Relaxed structures from a DFT study of an O vacancy holding one H in amorphous Sn-Zn oxide (Sn:Zn = 1:2)

They can include metastable forms and reference structures, such as a clean host or a free molecule. Learned potentials proposed many of the starting structures, and made any amorphous part.

A periodic cell (HO87Sn22Zn44, charge +1), relaxed in r2SCAN:
154
Lattice="12.4303 0 0 0 12.4303 0 0 0 12.4303" pbc="T T T"
O 10.569 9.292 0.006
Sn 0.145 8.882 0.056
O 6.298 11.697 0.231
O 11.664 2.84 0.329
O 9.744 11.917 0.373
Zn 7.94 0.526 0.536
Zn 0.434 5.888 0.479
Zn 10.973 1.003 0.585
Sn 9.198 5.859 0.624
O 2.548 6.505 0.561
O 6.607 2.423 0.706
O 2.036 9.187 0.72
Sn 6.336 9.642 0.746
O 2.53 12.175 0.651
Zn 4.55 12.05 0.988
Zn 4.753 2.702 1.268
O 7.381 5.292 1.571
O 0.989 4.603 1.711
O 0.213 7.58 1.689
O 9.214 1.759 1.774
Sn 8.069 3.368 1.78
O 9.746 7.35 1.756
O 6.74 7.851 1.826
Sn 10.037 10.499 1.768
Zn 1.74 10.72 1.941
Sn 5.556 6.129 2.013
O 12.073 10.613 1.968
H 7.452 0.335 2.232
O 12.121 1.124 2.194
O 9.891 4.529 2.238
Sn 2.229 7.657 2.221
O 8.043 9.994 2.16
O 4.289 1.096 2.291
Sn 12.238 3.134 2.257
O 4.42 4.367 2.329
O 5.265 10.509 2.306
Zn 2.346 1.15 2.434
O 4.245 7.649 2.483
Zn 6.864 11.429 2.934
Zn 2.495 4.498 3.033
Zn 11.344 7.812 3.024
Sn 8.362 8.062 2.974
O 9.992 11.846 3.338
O 1.62 2.701 3.407
O 2.205 9.332 3.393
O 1.584 12.065 3.416
O 10.031 9.14 3.531
Zn 8.735 0.947 3.558
Sn 11.972 12.102 3.629
O 7.424 3.225 3.693
Zn 4.158 9.779 3.67
O 2.292 6.336 3.816
Zn 5.087 0.814 4.107
O 11.604 3.554 4.11
Sn 10.207 5.162 4.111
O 5.619 5.87 4.125
Zn 5.561 3.863 4.168
O 11.668 6.436 4.248
O 8.557 6.516 4.186
O 6.874 0.031 4.528
Zn 4.037 7.019 4.498
O 4.156 11.588 4.739
O 4.832 2.411 5.09
Zn 1.293 9.496 5.077
O 12.053 10.606 5.061
Zn 2.38 12.379 5.147
O 12.016 0.895 5.267
Sn 0.656 2.718 5.432
Zn 7.134 5.961 5.439
Zn 0.779 6.153 5.391
O 4.29 8.767 5.353
Zn 10.258 9.769 5.403
O 8.893 1.321 5.529
Zn 8.116 3.117 5.655
O 1.656 4.452 5.753
O 9.556 4.516 5.802
O 2.106 1.526 6.163
O 0.992 7.958 6.184
Sn 7.682 12.19 6.314
O 2.145 10.777 6.392
O 6.783 4.312 6.51
O 10.179 8.208 6.548
O 9.128 10.876 6.522
Zn 10.553 1.451 6.569
O 6.964 7.477 6.555
Sn 4.24 10.7 6.569
Zn 3.955 2.028 6.699
O 6.278 10.73 6.742
Zn 0.192 11.511 6.761
Zn 5.204 7.815 6.926
O 11.769 2.96 7.007
Zn 2.896 4.703 7.15
O 11.945 5.976 7.32
O 3.707 6.447 7.341
Zn 8.639 7.56 7.524
Zn 2.536 8.078 7.466
O 4.102 0.13 7.563
Sn 10.607 4.522 7.653
Sn 11.82 7.971 7.651
O 9.076 3.088 7.843
O 11.878 10.021 7.937
O 7.225 0.741 7.999
O 4.154 9.231 7.965
O 10.129 0.474 8.25
O 3.566 3.243 8.159
Zn 10.114 10.898 8.211
O 9.029 5.75 8.279
O 0.523 0.019 8.385
Zn 2.386 0.312 8.434
Sn 7.459 4.529 8.374
Zn 6.746 9.795 8.352
O 1.123 8.089 8.831
Zn 5.502 0.306 8.96
O 7.852 8.5 9.059
Sn 8.672 1.589 9.214
Zn 4.327 6.144 9.236
Zn 0.947 10.051 9.249
Zn 11.743 1.003 9.448
O 6.151 5.646 9.428
O 10.668 7.927 9.527
O 5.809 10.923 9.626
O 11.253 4.567 9.664
O 7.49 3.184 9.83
O 2.597 11.044 9.881
O 9.539 10.618 10.021
Zn 4.213 9.764 10.066
O 2.106 1.393 10.168
O 5.002 1.702 10.175
Sn 3.418 2.915 10.158
O 2.95 4.998 10.241
Zn 1.917 6.913 10.202
O 3.661 7.732 10.195
Zn 11.337 6.382 10.334
O 10.318 2.004 10.361
Sn 9.11 8.7 10.611
O 7.837 0.728 10.883
Zn 7.249 11.303 10.864
Zn 6.674 6.292 11.134
O 0.349 10.341 11.135
Zn 6.492 2.285 11.221
Sn 10.59 3.679 11.339
Zn 10.878 11.213 11.253
Sn 1.617 12.146 11.288
O 12.146 0.361 11.374
O 0.426 7.192 11.383
O 8.467 6.887 11.473
O 7.749 9.607 11.775
O 4.766 9.402 12.029
O 3.654 3.166 12.158
O 8.819 4.007 12.244
Zn 3.499 5.037 12.241
O 11.005 5.554 12.159
Zn 3.826 7.786 12.152
O 5.22 6.188 12.408

A periodic cell (HO87Sn22Zn44, charge +1), relaxed in HSE06:
154
Lattice="12.4303 0 0 0 12.4303 0 0 0 12.4303" pbc="T T T"
Sn 0.154 8.848 0.035
O 10.615 9.319 0.078
O 11.649 2.846 0.337
O 6.322 11.681 0.253
O 9.752 11.913 0.403
Zn 7.954 0.533 0.546
Zn 0.428 5.88 0.474
O 2.548 6.516 0.541
Zn 10.984 1 0.59
Sn 9.201 5.85 0.617
O 6.613 2.441 0.689
O 2.009 9.192 0.724
O 2.529 12.154 0.652
Sn 6.354 9.639 0.758
Zn 4.559 12.022 1.016
Zn 4.76 2.695 1.253
O 7.378 5.294 1.544
O 1.014 4.57 1.661
O 9.745 7.341 1.736
O 0.224 7.572 1.677
O 9.197 1.769 1.77
Sn 8.062 3.374 1.771
O 6.743 7.856 1.841
Sn 10.059 10.511 1.8
Sn 5.567 6.124 2.005
Zn 1.698 10.725 1.95
O 12.069 10.662 2.046
O 12.119 1.13 2.201
Sn 12.275 3.12 2.245
O 9.851 4.546 2.237
Sn 2.236 7.669 2.193
O 8.064 9.984 2.154
H 7.416 0.368 2.261
O 4.302 1.092 2.292
O 4.431 4.372 2.311
O 5.285 10.495 2.317
O 4.245 7.628 2.446
Zn 2.366 1.144 2.459
Zn 6.892 11.41 2.944
Zn 2.502 4.51 2.994
Zn 11.339 7.8 2.996
Sn 8.379 8.058 2.951
O 1.626 2.712 3.395
O 2.21 9.324 3.384
O 9.992 11.852 3.36
O 1.58 12.078 3.434
O 10.031 9.134 3.524
Zn 8.738 0.949 3.557
Sn 11.971 12.123 3.646
O 7.419 3.236 3.674
Zn 4.148 9.808 3.682
O 2.286 6.348 3.776
Zn 5.104 0.814 4.121
O 11.621 3.586 4.065
Sn 10.2 5.161 4.095
O 5.615 5.869 4.104
Zn 5.557 3.854 4.152
O 11.642 6.44 4.241
O 8.563 6.529 4.169
Zn 4.037 7.033 4.448
O 6.874 0.002 4.545
O 4.153 11.591 4.757
O 4.842 2.41 5.101
Zn 1.291 9.504 5.071
O 12.058 10.636 5.085
O 11.995 0.946 5.238
Zn 2.372 12.377 5.166
O 4.275 8.759 5.347
Sn 0.644 2.739 5.415
Zn 7.127 5.97 5.42
Zn 0.777 6.173 5.353
Zn 10.26 9.782 5.403
O 8.878 1.321 5.533
Zn 8.117 3.122 5.643
O 1.629 4.469 5.749
O 9.573 4.508 5.783
O 2.089 1.552 6.124
O 0.978 7.963 6.183
Sn 7.686 12.192 6.318
O 2.157 10.768 6.396
O 6.801 4.319 6.512
O 6.949 7.473 6.545
O 9.121 10.884 6.53
Zn 10.548 1.468 6.568
O 10.188 8.23 6.566
Sn 4.242 10.711 6.577
Zn 3.921 2.038 6.694
O 6.268 10.753 6.753
Zn 0.211 11.48 6.795
Zn 5.185 7.805 6.901
O 11.766 2.987 6.983
Zn 2.842 4.709 7.175
O 11.925 5.99 7.361
O 3.69 6.442 7.363
Zn 8.628 7.56 7.5
Zn 2.537 8.082 7.461
O 4.09 0.129 7.566
Sn 10.604 4.526 7.645
Sn 11.822 7.975 7.655
O 9.092 3.089 7.842
O 7.248 0.736 7.999
O 4.169 9.242 7.956
O 11.875 10.013 7.964
O 3.502 3.232 8.168
Zn 10.105 10.899 8.224
O 10.135 0.479 8.257
O 9.024 5.743 8.252
O 0.535 0.029 8.388
Sn 7.471 4.523 8.364
Zn 6.708 9.804 8.36
Zn 2.399 0.291 8.486
O 1.123 8.087 8.826
Zn 5.513 0.317 8.945
O 7.835 8.505 9.035
Sn 8.685 1.592 9.212
Zn 4.338 6.133 9.24
Zn 0.94 10.035 9.277
O 6.163 5.621 9.424
Zn 11.745 0.989 9.463
O 10.651 7.926 9.543
O 5.803 10.937 9.643
O 11.221 4.553 9.666
O 7.513 3.184 9.811
O 2.586 11.043 9.91
O 9.545 10.591 10.038
O 5.011 1.737 10.141
Zn 4.213 9.772 10.089
O 2.123 1.378 10.211
Sn 3.412 2.909 10.161
O 2.96 4.985 10.239
Zn 1.93 6.919 10.203
O 3.675 7.733 10.198
Zn 11.317 6.367 10.324
O 10.315 2.001 10.371
Sn 9.073 8.684 10.576
O 7.843 0.727 10.871
Zn 7.247 11.302 10.882
Zn 6.69 6.249 11.133
Zn 6.507 2.282 11.2
O 0.355 10.329 11.154
Sn 10.584 3.671 11.341
Zn 10.87 11.173 11.298
Sn 1.613 12.137 11.311
O 12.152 0.337 11.38
O 0.419 7.177 11.366
O 8.475 6.881 11.471
O 7.745 9.58 11.77
O 3.654 3.161 12.147
Zn 3.879 7.763 12.148
O 4.78 9.403 12.058
O 8.825 4.013 12.238
Zn 3.498 5.032 12.237
O 11 5.541 12.156
O 5.232 6.174 12.409
